Relaxed point defects in In3Ga5O9N2 (P3m1)

Each is one defect in a periodic cell, named by the atoms that it adds and removes. Nearby atoms may have rearranged, and its site needn't be the most stable one. Unless it was free, the lattice is the bulk crystal's, which may come from another functional.

Ga in place of one O atom (Ga36In21N14O62, charge -1), loosely relaxed in r2SCAN:
133
Lattice="-8.2498 2.8578 0 -6.5999 -5.7157 0 -1.65 -2.8578 23.2065" pbc="T T T"
In -8.258 -2.875 0.024
In -9.896 -0.022 0.042
In -6.597 -0.007 0.036
In -3.304 -0.009 0.037
In -8.253 2.839 0.024
In -11.547 -2.873 0.052
In -4.948 -2.872 0.101
O -9.897 -3.825 1.149
O -6.606 -3.828 1.139
O -8.234 -0.977 1.137
O -4.951 -0.96 1.148
O -1.659 -0.974 1.136
O -6.606 1.906 1.14
O -11.548 -0.966 1.156
Ga -13.197 -3.815 3.066
Ga -9.898 -3.82 3.07
Ga -6.604 -3.82 3.055
Ga -11.544 -0.962 3.086
Ga -8.242 -0.96 3.065
Ga -4.948 -0.956 3.075
Ga -1.651 -0.964 3.061
N -6.601 -5.723 3.52
N -11.549 -2.872 3.52
N -8.245 -2.871 3.523
N -4.958 -2.87 3.515
N -9.892 -0.01 3.517
N -6.597 -0.006 3.518
N -3.296 -0.012 3.52
Ga -6.601 -5.727 5.521
Ga -11.554 -2.868 5.534
Ga -8.253 -2.862 5.525
Ga -4.946 -2.863 5.521
Ga -9.896 -0.008 5.532
Ga -6.599 -0.01 5.531
Ga -3.294 -0.002 5.529
O -13.201 -3.822 5.591
O -9.903 -3.814 5.581
O -6.598 -3.817 5.637
O -11.547 -0.961 5.558
O -8.247 -0.959 5.578
O -4.944 -0.956 5.581
O -1.651 -0.96 5.588
O -6.598 -5.738 7.486
O -11.563 -2.85 7.492
O -8.267 -2.855 7.486
O -4.92 -2.854 7.48
O -9.898 -0.005 7.486
O -6.6 -0.02 7.491
O -3.288 0.015 7.492
In -6.594 -3.813 8.437
In -13.196 -3.823 8.527
In -9.915 -3.806 8.547
In -8.252 -0.963 8.543
In -1.648 -0.954 8.528
In -11.543 -0.944 8.549
In -4.936 -0.945 8.526
O -11.565 -4.769 9.599
O -4.978 -4.754 9.589
O -8.221 -4.736 9.589
O -9.909 -1.91 9.577
O -6.569 -1.946 9.572
O -3.293 -1.882 9.585
O -8.248 0.947 9.577
O -8.249 -0.995 11.443
O -8.231 -6.672 11.515
Ga -8.319 -4.771 11.492
Ga -4.87 -4.79 11.488
O -13.214 -3.838 11.535
O -9.955 -3.784 11.494
Ga -6.575 -1.846 11.479
O -11.508 -0.912 11.475
O -4.915 -0.934 11.531
Ga -8.256 0.911 11.523
Ga -11.563 -4.759 11.591
Ga -9.899 -1.897 11.56
Ga -3.276 -1.886 11.559
O -6.589 -3.802 11.68
O -8.472 -4.793 13.41
O -4.714 -4.807 13.403
O -8.273 0.787 13.442
O -9.889 -1.903 13.53
O -3.282 -1.896 13.533
O -6.57 -1.721 13.456
O -11.572 -4.77 13.576
In -6.583 -3.731 13.921
In -8.188 -6.693 14.54
In -13.284 -3.847 14.546
In -9.945 -3.788 14.646
In -11.52 -0.942 14.648
In -8.252 -0.986 14.683
In -4.898 -0.943 14.681
O -13.184 -5.764 15.767
O -9.84 -5.68 15.771
O -11.627 -2.851 15.767
O -8.465 -2.781 15.808
O -4.725 -2.745 15.804
O -9.885 -0.012 15.771
Ga -6.606 -4.908 16.015
Ga -13.201 -5.742 17.706
Ga -9.91 -5.715 17.715
Ga -11.542 -2.862 17.712
Ga -8.275 -2.858 17.713
Ga -4.917 -2.857 17.704
Ga -9.91 -0.007 17.707
Ga -6.605 -5.757 18.109
N -11.566 -4.776 18.205
N -9.912 -1.903 18.235
N -6.593 -1.938 18.205
N -3.282 -1.893 18.241
N -14.852 -4.848 18.287
N -8.358 -4.734 18.338
N -4.851 -4.737 18.327
O -6.602 -5.728 20.23
Ga -11.558 -4.787 20.223
Ga -9.906 -1.919 20.226
Ga -6.594 -1.922 20.219
Ga -3.301 -1.912 20.232
Ga -14.854 -4.829 20.283
Ga -4.896 -4.753 20.292
Ga -8.308 -4.745 20.294
O -13.188 -5.744 20.357
O -9.936 -5.74 20.417
O -11.523 -2.901 20.395
O -8.247 -2.836 20.385
O -4.947 -2.848 20.387
O -9.92 -0.024 20.399
O -8.222 -4.789 22.238
O -4.972 -4.792 22.239
O -14.842 -4.75 22.236
O -9.902 -1.926 22.248
O -6.601 -1.914 22.246
O -9.899 -7.642 22.25
O -11.566 -4.778 22.252

Ga in place of one O atom (Ga36In21N14O62, charge -3), loosely relaxed in r2SCAN:
133
Lattice="-8.2498 2.8578 0 -6.5999 -5.7157 0 -1.65 -2.8578 23.2065" pbc="T T T"
In -6.605 -5.697 0.023
In -11.546 -2.84 0.026
In -8.254 -2.844 0.034
In -9.895 0.012 0.027
In -6.597 0.022 0.019
In -3.299 0.023 0.027
In -4.949 -2.841 0.099
O -8.228 -0.942 1.145
O -1.664 -0.948 1.143
O -6.602 1.94 1.14
O -9.901 -3.797 1.159
O -6.6 -3.798 1.158
O -11.546 -0.938 1.157
O -4.951 -0.933 1.153
Ga -13.197 -3.801 3.054
Ga -9.897 -3.805 3.071
Ga -6.6 -3.805 3.078
Ga -1.649 -0.951 3.059
Ga -11.543 -0.947 3.079
Ga -8.243 -0.948 3.066
Ga -4.946 -0.944 3.073
N -6.6 -5.718 3.517
N -11.552 -2.859 3.52
N -8.248 -2.856 3.521
N -4.947 -2.853 3.516
N -9.892 0.003 3.516
N -6.595 0.009 3.516
N -3.295 0 3.52
Ga -6.6 -5.72 5.526
Ga -11.549 -2.86 5.533
Ga -8.247 -2.859 5.539
Ga -4.945 -2.862 5.532
Ga -9.893 -0.003 5.536
Ga -6.602 -0.002 5.529
Ga -3.298 0.001 5.528
O -13.2 -3.813 5.59
O -9.897 -3.81 5.561
O -6.595 -3.814 5.56
O -11.542 -0.953 5.551
O -8.248 -0.957 5.558
O -4.951 -0.955 5.575
O -1.65 -0.955 5.584
O -6.601 -5.715 7.475
O -11.546 -2.858 7.473
O -8.242 -2.871 7.482
O -4.933 -2.88 7.474
O -9.886 -0.009 7.483
O -6.617 -0.019 7.474
O -3.303 0.008 7.472
In -13.2 -3.822 8.506
In -4.948 -0.962 8.519
In -1.649 -0.958 8.523
In -9.91 -3.819 8.561
In -6.593 -3.821 8.551
In -11.538 -0.952 8.567
In -8.241 -0.976 8.585
O -11.588 -4.787 9.566
O -8.252 -4.779 9.569
O -4.938 -4.791 9.568
O -9.904 -1.924 9.553
O -6.556 -1.928 9.564
O -3.296 -1.877 9.566
O -8.249 0.957 9.579
O -9.958 -3.81 11.415
O -8.233 -1.046 11.383
O -11.492 -0.919 11.41
O -8.25 -6.663 11.544
Ga -11.567 -4.778 11.542
Ga -8.276 -4.744 11.53
Ga -4.907 -4.746 11.521
O -6.589 -3.833 11.468
Ga -3.292 -1.896 11.549
O -4.953 -0.966 11.518
Ga -8.255 0.891 11.524
O -13.206 -3.814 11.566
Ga -9.895 -1.924 11.568
Ga -6.587 -1.942 11.564
O -8.365 -4.613 13.398
O -4.806 -4.625 13.387
O -8.264 0.704 13.372
O -11.507 -4.806 13.498
O -9.908 -1.926 13.498
O -6.594 -1.914 13.517
O -3.35 -1.928 13.507
In -13.151 -3.852 14.409
In -8.329 -6.708 14.456
In -6.582 -3.792 14.543
In -9.872 -3.811 14.657
In -11.547 -0.997 14.656
In -8.278 -0.968 14.658
In -4.967 -0.973 14.654
O -10.099 -5.63 15.791
O -11.397 -2.826 15.786
O -8.298 -2.808 15.783
O -4.826 -2.799 15.785
O -9.943 -0.179 15.791
O -6.608 -0.212 15.788
Ga -6.589 -5.856 15.894
Ga -13.212 -5.718 17.674
Ga -9.915 -5.674 17.677
Ga -11.54 -2.84 17.678
Ga -8.256 -2.828 17.694
Ga -4.922 -2.834 17.689
Ga -9.899 0.009 17.68
Ga -6.597 -5.652 18.102
N -11.584 -4.745 18.23
N -6.582 -1.919 18.237
N -3.281 -1.859 18.224
N -14.852 -4.866 18.332
N -8.353 -4.679 18.342
N -4.84 -4.683 18.343
N -9.899 -1.89 18.255
O -6.599 -5.691 20.224
Ga -11.562 -4.753 20.211
Ga -9.9 -1.886 20.215
Ga -6.589 -1.889 20.216
Ga -3.301 -1.873 20.21
Ga -14.856 -4.812 20.273
Ga -8.314 -4.704 20.287
Ga -4.879 -4.711 20.287
O -13.176 -5.719 20.438
O -9.937 -5.708 20.439
O -11.515 -2.871 20.449
O -4.939 -2.803 20.441
O -9.943 0.006 20.439
O -8.243 -2.797 20.452
O -8.222 -4.766 22.248
O -4.978 -4.761 22.249
O -14.849 -4.709 22.244
O -9.896 -7.599 22.277
O -11.551 -4.745 22.278
O -9.901 -1.885 22.272
O -6.597 -1.889 22.274

Ga in place of one O atom (Ga36In21N14O62, charge +2, atomic moments summing to 0.7 μB), loosely relaxed in r2SCAN:
133
Lattice="-8.2498 2.8578 0 -6.5999 -5.7157 0 -1.65 -2.8578 23.2065" pbc="T T T"
O -6.594 -3.802 1.006
O -1.667 -0.961 1.039
O -8.248 -0.941 1.047
O -6.577 1.889 1.043
O -9.904 -3.812 1.062
O -11.554 -0.956 1.077
O -4.946 -0.952 1.072
Ga -13.15 -3.839 2.929
Ga -6.595 -3.803 2.87
Ga -1.685 -0.972 2.925
Ga -8.245 -0.91 2.933
Ga -9.914 -3.819 2.957
Ga -11.529 -0.973 2.977
Ga -4.946 -0.92 2.965
N -6.59 -5.727 3.307
N -8.233 -2.856 3.383
N -11.549 -2.867 3.514
N -4.973 -2.868 3.457
N -9.899 0.001 3.497
N -6.599 -0.01 3.508
N -3.286 0.005 3.508
Ga -6.557 -5.817 5.194
Ga -8.278 -2.74 5.298
Ga -4.854 -2.731 5.377
Ga -11.571 -2.849 5.537
Ga -9.91 0.032 5.534
Ga -6.591 -0.028 5.536
Ga -3.228 0.065 5.536
O -13.22 -3.846 5.647
O -9.851 -3.729 5.634
O -11.563 -0.915 5.621
O -1.585 -0.936 5.637
O -8.288 -0.924 5.674
O -4.88 -0.897 5.657
Ga -6.647 -3.947 6.691
O -5.146 -2.997 7.492
O -11.558 -2.863 7.52
O -9.92 0.012 7.544
O -6.605 -0.006 7.535
O -3.273 0.005 7.53
O -8.05 -3.016 7.665
O -6.614 -5.477 7.852
In -4.962 -0.95 8.543
In -13.198 -3.807 8.613
In -9.906 -3.823 8.583
In -11.548 -0.971 8.562
In -8.243 -0.957 8.562
In -1.674 -0.959 8.639
In -6.626 -3.834 9.355
O -9.861 -1.923 9.645
O -3.377 -1.943 9.638
O -11.555 -4.771 9.67
O -8.258 0.955 9.67
O -8.416 -4.825 9.817
O -13.058 -1.935 9.783
O -6.581 -1.795 9.755
Ga -11.561 -4.763 11.628
O -6.605 -3.818 11.576
Ga -9.887 -1.901 11.636
Ga -3.315 -1.921 11.638
Ga -8.264 0.95 11.646
O -8.273 -6.704 11.663
Ga -8.333 -4.8 11.745
Ga -4.883 -4.796 11.734
O -13.213 -3.831 11.676
O -9.94 -3.787 11.719
Ga -6.595 -1.842 11.726
O -11.515 -0.948 11.693
O -8.257 -0.945 11.681
O -4.932 -0.943 11.699
O -14.857 -4.76 13.619
O -11.564 -4.763 13.616
O -8.231 -4.76 13.637
O -4.972 -4.75 13.634
O -9.895 -1.899 13.625
O -6.604 -1.936 13.633
O -3.304 -1.905 13.622
In -8.253 -6.68 14.672
In -13.206 -3.821 14.663
In -9.915 -3.802 14.651
In -6.601 -3.811 14.738
In -8.258 -0.952 14.664
In -11.544 -0.945 14.663
In -4.944 -0.949 14.655
O -13.203 -5.727 15.743
O -9.896 -5.706 15.741
O -11.563 -2.852 15.742
O -6.601 -5.726 15.762
O -8.263 -2.859 15.759
O -4.943 -2.851 15.76
O -9.9 0 15.759
Ga -13.198 -5.717 17.681
Ga -9.899 -5.712 17.677
Ga -6.6 -5.72 17.704
Ga -11.551 -2.854 17.679
Ga -8.254 -2.855 17.701
Ga -4.945 -2.853 17.703
Ga -9.898 0.003 17.694
N -14.847 -4.77 18.148
N -11.549 -4.764 18.135
N -8.252 -4.766 18.146
N -4.95 -4.766 18.144
N -9.905 -1.906 18.147
N -6.6 -1.907 18.142
N -3.296 -1.901 18.148
Ga -11.552 -4.763 20.14
Ga -8.253 -4.763 20.148
Ga -4.951 -4.767 20.146
Ga -9.905 -1.906 20.15
Ga -6.598 -1.905 20.146
O -6.602 -5.72 20.247
Ga -14.849 -4.77 20.151
O -8.251 -2.856 20.245
O -4.948 -2.861 20.239
Ga -3.299 -1.903 20.152
O -13.196 -5.717 20.252
O -9.904 -5.713 20.268
O -11.552 -2.862 20.256
O -9.901 -0.001 20.263
O -9.903 -7.624 22.145
O -14.844 -4.767 22.145
O -11.556 -4.76 22.145
O -8.244 -4.76 22.141
O -4.953 -4.762 22.14
O -9.901 -1.911 22.143
O -6.594 -1.91 22.138
In -13.195 -5.717 23.13
In -9.907 -5.711 23.115
In -6.59 -5.713 23.122
In -11.556 -2.861 23.128
In -8.244 -2.861 23.12
In -4.954 -2.857 23.131
In -9.898 -0.01 23.122

Ga in place of one O atom (Ga36In21N14O62, charge +4, atomic moments summing to 0.7 μB), loosely relaxed in r2SCAN:
133
Lattice="-8.2498 2.8578 0 -6.5999 -5.7157 0 -1.65 -2.8578 23.2065" pbc="T T T"
In -3.287 0.077 0.013
In -11.582 -2.941 0.15
In -9.67 0.016 0.739
In -5.196 -2.761 0.812
O -11.597 -0.927 0.965
O -6.823 -3.976 1.139
O -9.867 -3.728 1.098
O -7.964 -1.127 1.133
O -1.698 -0.79 1.086
O -4.901 -0.714 1.119
O -6.683 1.894 1.074
Ga -13.225 -3.808 3.028
Ga -9.891 -3.781 3.045
N -9.859 -0.007 3.007
Ga -6.666 -3.859 3.148
N -4.995 -2.826 3.108
Ga -1.657 -0.912 3.111
Ga -8.185 -0.988 3.158
Ga -11.551 -0.929 3.162
Ga -4.936 -0.863 3.153
N -11.567 -2.856 3.491
N -3.284 0.053 3.548
N -6.593 -5.742 3.557
N -8.27 -2.877 3.581
N -6.593 0.04 3.558
O -11.537 -0.84 5.351
O -6.521 -3.779 5.487
Ga -11.55 -2.851 5.534
O -1.657 -1.051 5.464
O -4.955 -1.022 5.474
O -8.357 -0.896 5.458
Ga -6.589 -5.736 5.555
Ga -8.261 -2.851 5.573
Ga -6.62 0.007 5.561
Ga -3.296 -0.009 5.558
O -13.18 -3.804 5.703
O -9.918 -3.811 5.691
Ga -4.943 -2.85 5.766
Ga -9.92 0.006 5.848
O -6.681 -5.694 7.488
O -8.195 -2.812 7.495
O -11.553 -2.725 7.49
O -6.614 -0.069 7.492
O -3.296 -0.061 7.496
O -4.903 -2.884 7.615
O -9.925 -0.02 7.674
In -13.205 -3.805 8.446
In -9.908 -3.801 8.453
In -6.614 -3.819 8.622
In -4.948 -0.937 8.626
In -8.228 -0.961 8.705
In -1.652 -0.931 8.682
In -11.56 -0.974 8.794
O -11.559 -4.72 9.6
O -8.296 -4.723 9.646
O -8.202 0.988 9.643
O -5.003 -4.827 9.663
O -9.878 -1.976 9.668
O -6.567 -1.924 9.671
O -3.311 -1.874 9.693
O -8.235 -6.665 11.611
Ga -11.553 -4.757 11.556
Ga -8.261 -4.757 11.592
Ga -4.966 -4.782 11.603
O -6.607 -3.813 11.65
Ga -9.889 -1.921 11.611
Ga -6.599 -1.905 11.616
Ga -3.3 -1.896 11.619
O -11.554 -0.965 11.575
O -8.248 -0.951 11.561
O -4.956 -0.939 11.642
Ga -8.239 0.95 11.601
O -13.196 -3.823 11.712
O -9.912 -3.822 11.698
O -14.871 -4.809 13.59
O -11.543 -4.78 13.583
O -8.244 -4.78 13.577
O -4.945 -4.751 13.582
O -9.872 -1.884 13.579
O -6.632 -1.893 13.588
O -3.295 -1.914 13.569
In -13.203 -3.831 14.535
In -9.882 -3.824 14.547
In -8.258 -6.69 14.583
In -6.611 -3.807 14.567
In -11.54 -0.96 14.574
In -4.954 -0.933 14.572
In -8.251 -0.963 14.671
O -11.51 -2.88 15.65
O -9.872 -5.733 15.745
O -6.622 -5.738 15.659
O -4.948 -2.81 15.651
O -13.198 -5.712 15.757
O -8.257 -2.889 15.777
O -9.932 -0.027 15.767
Ga -6.632 -5.759 17.525
Ga -11.486 -2.896 17.515
Ga -4.954 -2.792 17.511
Ga -9.859 -5.724 17.645
Ga -13.186 -5.73 17.674
Ga -8.248 -2.895 17.694
Ga -9.924 -0.038 17.667
N -4.934 -4.762 17.82
N -14.874 -4.772 18.135
N -11.507 -4.756 18.132
N -8.194 -4.815 18.247
N -9.924 -1.951 18.242
N -6.589 -1.95 18.176
N -3.322 -1.921 18.203
Ga -4.931 -4.66 19.641
Ga -14.844 -4.836 20.087
Ga -11.526 -4.778 20.093
O -13.166 -5.74 20.151
Ga -6.594 -1.941 20.174
Ga -3.318 -1.92 20.18
Ga -8.164 -4.8 20.264
Ga -9.964 -1.952 20.265
O -9.89 -5.679 20.417
O -6.319 -5.702 20.365
O -4.961 -2.998 20.41
O -8.272 -2.886 20.406
O -11.791 -2.815 20.376
O -9.885 -0.031 20.394
Ga -13.258 -3.337 21.934
O -9.94 -7.616 22.126
O -14.682 -4.691 22.109
O -6.559 -1.855 22.148
O -8.064 -4.885 22.246
O -11.736 -4.611 22.16
O -10.029 -1.994 22.264
In -9.915 -5.694 23.064
In -8.224 -2.87 23.05
In -1.65 -2.846 23.079

Ga in place of one O atom (Ga36In21N14O62, charge -2, atomic moments summing to 0.8 μB), loosely relaxed in r2SCAN:
133
Lattice="-8.2498 2.8578 0 -6.5999 -5.7157 0 -1.65 -2.8578 23.2065" pbc="T T T"
In -6.606 -5.702 0.019
In -11.542 -2.844 0.026
In -8.252 -2.846 0.033
In -9.892 0.007 0.027
In -6.597 0.02 0.025
In -3.301 0.02 0.027
In -4.947 -2.845 0.104
O -1.662 -0.95 1.138
O -8.229 -0.946 1.145
O -6.601 1.936 1.136
O -9.901 -3.8 1.155
O -6.601 -3.804 1.153
O -11.544 -0.942 1.155
O -4.949 -0.935 1.152
Ga -13.196 -3.804 3.047
Ga -9.897 -3.808 3.069
Ga -6.602 -3.807 3.075
Ga -8.242 -0.952 3.066
Ga -1.651 -0.956 3.05
Ga -11.544 -0.949 3.079
Ga -4.947 -0.947 3.072
N -6.601 -5.724 3.519
N -11.553 -2.862 3.524
N -8.25 -2.859 3.523
N -4.949 -2.856 3.517
N -9.892 0.001 3.521
N -6.595 0.007 3.52
N -3.294 -0.005 3.524
Ga -6.601 -5.723 5.519
Ga -11.55 -2.865 5.533
Ga -8.249 -2.863 5.539
Ga -4.946 -2.864 5.533
Ga -9.895 -0.008 5.535
Ga -6.604 -0.008 5.529
Ga -3.3 -0.001 5.529
O -13.201 -3.819 5.613
O -9.899 -3.813 5.571
O -6.595 -3.815 5.567
O -11.546 -0.957 5.559
O -8.25 -0.962 5.568
O -4.951 -0.959 5.582
O -1.652 -0.959 5.61
O -6.601 -5.712 7.476
O -11.543 -2.858 7.482
O -8.245 -2.878 7.491
O -4.934 -2.881 7.486
O -9.891 -0.021 7.488
O -6.616 -0.028 7.484
O -3.314 0.007 7.483
In -13.2 -3.824 8.483
In -6.595 -3.826 8.544
In -4.951 -0.966 8.529
In -1.653 -0.961 8.488
In -9.908 -3.823 8.562
In -11.545 -0.958 8.566
In -8.245 -0.98 8.577
O -11.592 -4.781 9.577
O -8.248 -4.794 9.585
O -4.95 -4.802 9.587
O -9.908 -1.924 9.564
O -6.565 -1.939 9.577
O -3.286 -1.881 9.578
O -8.253 0.962 9.577
O -9.948 -3.809 11.442
O -8.242 -1.041 11.406
O -11.513 -0.932 11.442
Ga -11.556 -4.783 11.538
Ga -4.917 -4.759 11.532
Ga -8.276 -4.749 11.53
O -6.592 -3.831 11.527
Ga -3.304 -1.908 11.54
O -4.954 -0.966 11.521
Ga -8.253 0.88 11.495
O -8.249 -6.676 11.599
O -13.206 -3.83 11.605
Ga -9.905 -1.923 11.567
Ga -6.59 -1.935 11.564
O -8.387 -4.66 13.419
O -4.806 -4.682 13.423
O -8.259 0.714 13.37
O -11.498 -4.807 13.508
O -9.908 -1.914 13.509
O -6.59 -1.874 13.524
O -3.351 -1.933 13.506
In -8.278 -6.705 14.333
In -13.174 -3.871 14.338
In -6.595 -3.722 14.538
In -9.894 -3.791 14.659
In -11.542 -0.98 14.66
In -8.276 -0.957 14.67
In -4.936 -0.951 14.673
O -9.964 -5.659 15.759
O -11.496 -2.848 15.76
O -8.347 -2.768 15.79
O -4.817 -2.772 15.786
O -9.939 -0.082 15.762
O -6.588 -0.118 15.761
Ga -6.595 -5.761 15.916
Ga -13.208 -5.713 17.68
Ga -9.899 -5.678 17.679
Ga -11.547 -2.839 17.683
Ga -8.259 -2.829 17.707
Ga -4.918 -2.832 17.7
Ga -9.898 0.017 17.683
Ga -6.593 -5.675 18.132
N -11.571 -4.748 18.208
N -9.908 -1.885 18.232
N -6.583 -1.913 18.22
N -3.277 -1.859 18.221
N -14.848 -4.867 18.34
N -8.342 -4.685 18.337
N -4.848 -4.689 18.336
O -6.596 -5.695 20.234
Ga -11.552 -4.756 20.208
Ga -9.904 -1.887 20.211
Ga -6.589 -1.888 20.215
Ga -3.299 -1.875 20.215
Ga -14.853 -4.817 20.284
Ga -8.306 -4.705 20.287
Ga -4.88 -4.715 20.287
O -13.168 -5.717 20.417
O -9.928 -5.707 20.422
O -11.516 -2.873 20.422
O -8.245 -2.798 20.415
O -4.94 -2.808 20.412
O -9.939 0.001 20.426
O -8.22 -4.762 22.243
O -4.973 -4.763 22.242
O -14.847 -4.716 22.242
O -9.899 -7.603 22.263
O -11.548 -4.748 22.267
O -9.899 -1.892 22.261
O -6.599 -1.893 22.26

Ga in place of one N atom (Ga36In21N13O63, charge +2), loosely relaxed in r2SCAN:
133
Lattice="-8.2498 2.8578 0 -6.5999 -5.7157 0 -1.65 -2.8578 23.2065" pbc="T T T"
In -9.882 0.016 0.01
In -3.3 0.035 0.014
O -6.568 -3.973 0.8
O -6.726 2.066 1.017
O -9.881 -3.786 1.127
O -11.546 -0.927 1.125
O -8.233 -0.927 1.12
O -4.948 -0.937 1.12
O -1.532 -0.832 1.2
Ga -6.578 -5.633 2.117
Ga -9.885 -3.815 3.049
Ga -11.609 -1.053 3.041
Ga -4.927 -0.998 3.035
Ga -8.273 -0.939 3.038
Ga -1.864 -1.163 3.198
Ga -6.646 -3.646 3.312
Ga -6.544 1.689 3.253
N -11.576 -2.936 3.551
N -8.332 -2.781 3.601
N -4.903 -2.844 3.592
N -6.567 -0.167 3.606
N -9.963 -0.134 3.581
N -3.324 -0.004 3.562
O -6.622 -3.945 5.442
O -13.33 -3.795 5.43
O -1.538 -0.919 5.382
Ga -11.58 -2.884 5.597
Ga -8.298 -2.866 5.615
Ga -4.928 -2.879 5.613
Ga -6.605 -0.061 5.626
Ga -9.901 -0.043 5.609
Ga -3.296 -0.004 5.605
O -9.931 -3.829 5.668
O -11.552 -0.996 5.703
O -8.261 -0.965 5.737
O -4.927 -0.973 5.735
Ga -6.612 -5.741 5.955
O -11.626 -2.928 7.544
O -8.196 -2.913 7.548
O -5.037 -2.924 7.545
O -3.203 -0.05 7.542
O -9.923 0.078 7.545
O -6.598 0.075 7.555
O -6.606 -5.73 7.758
In -11.564 -0.975 8.541
In -8.259 -0.953 8.538
In -4.946 -0.965 8.525
In -9.899 -3.826 8.558
In -13.177 -3.839 8.8
In -6.606 -3.789 8.795
In -1.682 -0.977 8.804
O -9.906 -1.909 9.624
O -11.485 -4.813 9.677
O -8.293 -4.742 9.719
O -4.908 -4.749 9.714
O -3.373 -1.956 9.674
O -6.608 -1.837 9.67
O -8.259 0.89 9.714
O -8.265 -6.675 11.593
Ga -11.536 -4.774 11.63
O -13.193 -3.825 11.589
O -6.597 -3.801 11.594
Ga -9.901 -1.907 11.594
Ga -6.603 -1.89 11.621
Ga -3.318 -1.919 11.626
Ga -8.259 -4.753 11.662
Ga -4.939 -4.764 11.66
O -9.908 -3.798 11.675
O -11.537 -0.959 11.685
O -8.262 -0.967 11.684
O -4.953 -0.956 11.682
Ga -8.257 0.937 11.66
O -11.563 -4.753 13.596
O -8.238 -4.766 13.594
O -4.967 -4.774 13.595
O -14.849 -4.743 13.596
O -9.899 -1.903 13.597
O -6.598 -1.917 13.593
O -3.288 -1.895 13.593
In -8.251 -6.662 14.64
In -9.904 -3.802 14.611
In -6.599 -3.803 14.644
In -11.546 -0.95 14.602
In -8.248 -0.955 14.604
In -4.949 -0.949 14.607
In -13.198 -3.809 14.653
O -13.202 -5.718 15.719
O -9.899 -5.702 15.719
O -6.601 -5.706 15.731
O -8.254 -2.857 15.722
O -4.936 -2.853 15.714
O -11.55 -2.845 15.722
O -9.892 0.009 15.717
Ga -9.89 -5.684 17.65
Ga -4.95 -2.851 17.643
Ga -11.55 -2.843 17.647
Ga -8.24 -2.843 17.646
Ga -9.89 0.021 17.628
Ga -13.174 -5.712 17.651
Ga -6.593 -5.682 17.656
N -14.84 -4.748 18.106
N -11.535 -4.745 18.125
N -8.244 -4.744 18.13
N -4.938 -4.75 18.121
N -9.896 -1.881 18.119
N -6.596 -1.9 18.115
N -3.292 -1.894 18.114
Ga -14.769 -4.715 20.058
Ga -8.237 -4.734 20.144
Ga -4.937 -4.737 20.139
Ga -9.904 -1.922 20.086
Ga -6.602 -1.897 20.135
Ga -3.346 -1.867 20.078
O -13.152 -5.724 20.188
O -9.881 -5.687 20.233
O -6.58 -5.665 20.227
Ga -11.53 -4.747 20.152
O -4.973 -2.852 20.22
O -11.559 -2.845 20.233
O -8.247 -2.832 20.241
O -9.882 0.034 20.309
O -14.667 -4.68 22.023
O -10.022 -7.588 22.072
O -9.921 -1.953 22.118
O -11.53 -4.737 22.174
O -8.235 -4.717 22.161
O -4.896 -4.715 22.209
O -6.611 -1.876 22.192
In -16.448 -5.637 22.56
In -6.578 -5.691 23.146
In -13.178 -5.685 23.197
In -9.883 -5.707 23.156
In -8.255 -2.818 23.19
